Relaxed crystal structures

Pb(VO)2(PO4)2 (P21/c), relaxed in r2SCAN+U:
{"group": "P2_1/c", "cell": {"a": 5.223, "b": 8.688, "c": 16.69, "beta": 90.93}, "sites": [["Pb", "4e", 0.0464, 0.1995, 0.1814], ["V", "4e", 0.1446, 0.6664, 0.5674], ["V", "4e", 0.4577, 0.0373, 0.3471], ["P", "4e", 0.3567, 0.2156, 0.5199], ["P", "4e", 0.3704, 0.0863, 0.8241], ["O", "4e", 0.1079, 0.1849, 0.0232], ["O", "4e", 0.1396, 0.0557, 0.8781], ["O", "4e", 0.1844, 0.6732, 0.1131], ["O", "4e", 0.2111, 0.5548, 0.8115], ["O", "4e", 0.3217, 0.5128, 0.2492], ["O", "4e", 0.3372, 0.1001, 0.4521], ["O", "4e", 0.3567, 0.1378, 0.6039], ["O", "4e", 0.3743, 0.5384, 0.6358], ["O", "4e", 0.3742, 0.2433, 0.2989], ["O", "4e", 0.4045, 0.684, 0.4864]]}

V2O5 (I213), relaxed in r2SCAN+U:
{"group": "I2_13", "cell": {"a": 9.337}, "sites": [["V", "8a", 0.1714, 0.1714, 0.1714], ["O", "8a", 0.2685, 0.2685, 0.2685], ["O", "12b", 0.1574, 0, 0.25]]}

Pb2V5O8(PO4)3 (P1), relaxed in r2SCAN+U:
{"group": "P1", "cell": {"a": 8.081, "b": 7.397, "c": 6.701, "alpha": 86.68, "beta": 89.06, "gamma": 68.03}, "sites": [["Pb", "1a", 0.715, 0.035, 0.125], ["Pb", "1a", 0.2112, 0.5221, 0.6227], ["V", "1a", 0.0351, 0.0393, 0.4825], ["V", "1a", 0.2819, 0.2645, 0.1933], ["V", "1a", 0.5318, 0.5376, 0.9642], ["V", "1a", 0.7891, 0.7641, 0.7072], ["V", "1a", 0.4554, 0.792, 0.3649], ["P", "1a", 0.949, 0.302, 0.8662], ["P", "1a", 0.1022, 0.7203, 0.0921], ["P", "1a", 0.6048, 0.2177, 0.5836], ["O", "1a", 0.1148, 0.2037, 0.3959], ["O", "1a", 0.4362, 0.3143, 0.054], ["O", "1a", 0.6042, 0.7092, 0.8842], ["O", "1a", 0.9497, 0.8141, 0.5791], ["O", "1a", 0.4008, 0.9822, 0.19], ["O", "1a", 0.2759, 0.8221, 0.5221], ["O", "1a", 0.6435, 0.7805, 0.4861], ["O", "1a", 0.5101, 0.5828, 0.2416], ["O", "1a", 0.9046, 0.4767, 0.7104], ["O", "1a", 0.7831, 0.3277, -0.0004], ["O", "1a", 0.109, 0.2925, 0.9911], ["O", "1a", 1.0008, 0.1117, 0.7585], ["O", "1a", 0.1519, 0.5448, 0.2496], ["O", "1a", 0.2605, 0.6857, 0.9468], ["O", "1a", 0.9356, 0.7356, -0.0279], ["O", "1a", 0.0484, 0.9101, 0.2051], ["O", "1a", 0.6506, 0.047, 0.7457], ["O", "1a", 0.7693, 0.1826, 0.447], ["O", "1a", 0.4463, 0.2275, 0.4528], ["O", "1a", 0.5455, 0.4119, 0.69]]}

PbV3O6(PO4) (Pna21), relaxed in r2SCAN+U:
{"group": "Pna2_1", "cell": {"a": 13.232, "b": 6.344, "c": 10.606}, "sites": [["Pb", "4a", 0.3615, 0.7899, 0.315], ["V", "4a", 0.3714, 0.4787, 1.0285], ["V", "4a", 0.2491, 0.2681, 0.2868], ["V", "4a", 0.4986, 0.329, 0.298], ["P", "4a", 0.1895, 0.4899, 0.546], ["O", "4a", 0.473, 0.4816, 0.1717], ["O", "4a", 0.5109, 0.5033, 0.4201], ["O", "4a", 0.3925, 0.1677, 0.3178], ["O", "4a", 0.606, 0.1864, 0.2827], ["O", "4a", 0.2796, 0.4456, 0.1764], ["O", "4a", 0.2191, 0.02, 0.4181], ["O", "4a", 0.1243, 0.2941, 0.5736], ["O", "4a", 0.1192, 0.6757, 0.5183], ["O", "4a", 0.2535, 0.5251, 0.6666], ["O", "4a", 0.2615, 0.4555, 0.4337]]}

PbV3O6(PO4) (Pna21), relaxed in r2SCAN+U:
{"group": "Pna2_1", "cell": {"a": 13.061, "b": 6.283, "c": 10.713}, "sites": [["Pb", "4a", 0.0957, 0.7619, 0.09], ["V", "4a", 0.3672, 0.4985, 0.0323], ["V", "4a", 0.2428, 0.2777, 0.2801], ["V", "4a", 0.4929, 0.3172, 0.2973], ["P", "4a", 0.1886, 0.4984, 0.5464], ["O", "4a", 0.4846, 0.4944, 0.1762], ["O", "4a", 0.5019, 0.4525, 0.4382], ["O", "4a", 0.3842, 0.174, 0.3094], ["O", "4a", 0.5972, 0.1577, 0.279], ["O", "4a", 0.2723, 0.4568, 0.1688], ["O", "4a", 0.206, 0.0401, 0.41], ["O", "4a", 0.1192, 0.3084, 0.5762], ["O", "4a", 0.1198, 0.69, 0.523], ["O", "4a", 0.2684, 0.5381, 0.6529], ["O", "4a", 0.2597, 0.4429, 0.4346]]}

PbV3O6(PO4) (Pna21), relaxed in HSE06:
{"group": "Pna2_1", "cell": {"a": 13.092, "b": 6.284, "c": 10.722}, "sites": [["Pb", "4a", 0.095, 0.7662, 0.09], ["V", "4a", 0.3665, 0.4981, 0.034], ["V", "4a", 0.2447, 0.2778, 0.2828], ["V", "4a", 0.4943, 0.3203, 0.3001], ["P", "4a", 0.1882, 0.4979, 0.5494], ["O", "4a", 0.4852, 0.4945, 0.1799], ["O", "4a", 0.5042, 0.455, 0.4401], ["O", "4a", 0.3866, 0.1788, 0.3137], ["O", "4a", 0.5985, 0.1659, 0.2813], ["O", "4a", 0.2733, 0.456, 0.1753], ["O", "4a", 0.2087, 0.0376, 0.4166], ["O", "4a", 0.1195, 0.3072, 0.5784], ["O", "4a", 0.1205, 0.6901, 0.5257], ["O", "4a", 0.2662, 0.5385, 0.657], ["O", "4a", 0.2592, 0.442, 0.4383]]}

PbV3O6(PO4) (P1), relaxed in r2SCAN+U:
{"group": "P1", "cell": {"a": 12.86, "b": 6.419, "c": 10.655, "alpha": 89.5, "beta": 89.35, "gamma": 89.81}, "sites": [["Pb", "1a", 0.096, 0.762, 0.09], ["Pb", "1a", 0.911, 0.2416, 0.6069], ["Pb", "1a", 0.6031, 0.7475, 0.0888], ["Pb", "1a", 0.4197, 0.2705, 0.6157], ["V", "1a", 0.3769, 0.5108, 0.0391], ["V", "1a", 0.638, 0.5238, 0.5411], ["V", "1a", 0.8727, 0.011, 0.0381], ["V", "1a", 0.1339, 0.999, 0.5414], ["V", "1a", 0.2497, 0.282, 0.2875], ["V", "1a", 0.7621, 0.7366, 0.7878], ["V", "1a", 0.75, 0.2336, 0.2879], ["V", "1a", 0.2624, 0.7787, 0.7873], ["V", "1a", 0.4995, 0.3314, 0.3082], ["V", "1a", 0.9983, 0.1838, 0.3031], ["V", "1a", 0.1895, 0.501, 0.5618], ["V", "1a", 0.3218, 1.0133, 0.0557], ["P", "1a", 0.5129, 0.6867, 0.8047], ["P", "1a", 0.0102, 0.8288, 0.8048], ["P", "1a", 0.8201, 0.5075, 0.0516], ["P", "1a", 0.6915, 0.02, 0.5572], ["O", "1a", 0.4975, 0.4976, 0.1814], ["O", "1a", 0.5038, 0.4627, 0.452], ["O", "1a", 0.3931, 0.1799, 0.3105], ["O", "1a", 0.6042, 0.1724, 0.2947], ["O", "1a", 0.991, 0.0161, 0.1765], ["O", "1a", 0.0025, 0.0521, 0.4465], ["O", "1a", 0.8914, 0.3339, 0.3138], ["O", "1a", 0.1018, 0.3448, 0.2902], ["O", "1a", 0.5241, 0.5325, 0.6948], ["O", "1a", 0.5043, 0.5611, 0.9305], ["O", "1a", 0.6121, 0.8174, 0.815], ["O", "1a", 0.4169, 0.8261, 0.7888], ["O", "1a", 0.0173, 0.9849, 0.6948], ["O", "1a", 1.002, 0.9516, 0.9311], ["O", "1a", 0.11, 0.6974, 0.8122], ["O", "1a", 0.9145, 0.6896, 0.7908], ["O", "1a", 0.2806, 0.4616, 0.1772], ["O", "1a", 0.738, 0.5645, 0.6739], ["O", "1a", 0.7787, 0.0541, 0.1784], ["O", "1a", 0.2364, 0.9502, 0.6718], ["O", "1a", 0.2123, 0.0482, 0.4234], ["O", "1a", 0.7924, 0.9659, 0.9227], ["O", "1a", 0.711, 0.4768, 0.4182], ["O", "1a", 0.2916, 0.5577, 0.929], ["O", "1a", 0.8897, 0.6954, 0.0809], ["O", "1a", 0.8874, 0.3163, 0.0247], ["O", "1a", 0.7396, 0.467, 0.1597], ["O", "1a", 0.7475, 0.5664, 0.9407], ["O", "1a", 0.6224, 0.2098, 0.5883], ["O", "1a", 0.6243, 0.8303, 0.5309], ["O", "1a", 0.7701, 0.9779, 0.6656], ["O", "1a", 0.7659, 0.0794, 0.4466], ["O", "1a", 0.1111, 0.2932, 0.5924], ["O", "1a", 0.1126, 0.7077, 0.5289], ["O", "1a", 0.2804, 0.5324, 0.6802], ["O", "1a", 0.269, 0.4379, 0.439], ["O", "1a", 0.4001, 0.8054, 0.0863], ["O", "1a", 0.3994, 0.2198, 0.0237], ["O", "1a", 0.2291, 0.046, 0.173], ["O", "1a", 0.2437, 0.9512, 0.9326]]}

PbV3O6(PO4) (P21/c), relaxed in r2SCAN+U:
{"group": "P2_1/c", "cell": {"a": 5.371, "b": 8.332, "c": 17.485, "beta": 91.71}, "sites": [["Pb", "4e", 0.0698, 0.2223, 0.197], ["V", "4e", 0.1363, 0.6223, 0.5687], ["V", "4e", 0.4708, 0.0472, 0.3452], ["V", "4e", 0.3653, 0.2277, 0.52], ["P", "4e", 0.3697, 0.0548, 0.8241], ["O", "4e", 0.1143, 0.1406, 0.0147], ["O", "4e", 0.1372, 0.0197, 0.8706], ["O", "4e", 0.1772, 0.7094, 0.1132], ["O", "4e", 0.2264, 0.5398, 0.8067], ["O", "4e", 0.3196, 0.535, 0.2481], ["O", "4e", 0.352, 0.0997, 0.446], ["O", "4e", 0.3469, 0.1317, 0.6106], ["O", "4e", 0.3857, 0.4977, 0.6369], ["O", "4e", 0.3818, 0.2652, 0.3054], ["O", "4e", 0.375, 0.6657, 0.4904]]}

PbV3O6(PO4) (P21/c), relaxed in r2SCAN+U:
{"group": "P2_1/c", "cell": {"a": 5.332, "b": 8.869, "c": 16.756, "beta": 88.95}, "sites": [["Pb", "4e", 0.0547, 0.1891, 0.1802], ["V", "4e", 0.1568, 0.6702, 0.5645], ["V", "4e", 0.4564, 0.0281, 0.3473], ["V", "4e", 0.3748, 0.0887, 0.8278], ["P", "4e", 0.3339, 0.2039, 0.5184], ["O", "4e", 0.0772, 0.2116, 0.0247], ["O", "4e", 0.1297, 0.0524, 0.8919], ["O", "4e", 0.1885, 0.6768, 0.1138], ["O", "4e", 0.2308, 0.5727, 0.8119], ["O", "4e", 0.3071, 0.5165, 0.2462], ["O", "4e", 0.3297, 0.0871, 0.4524], ["O", "4e", 0.3465, 0.1338, 0.6033], ["O", "4e", 0.3448, 0.5296, 0.6327], ["O", "4e", 0.3643, 0.2255, 0.3006], ["O", "4e", 0.4475, 0.6859, 0.493]]}
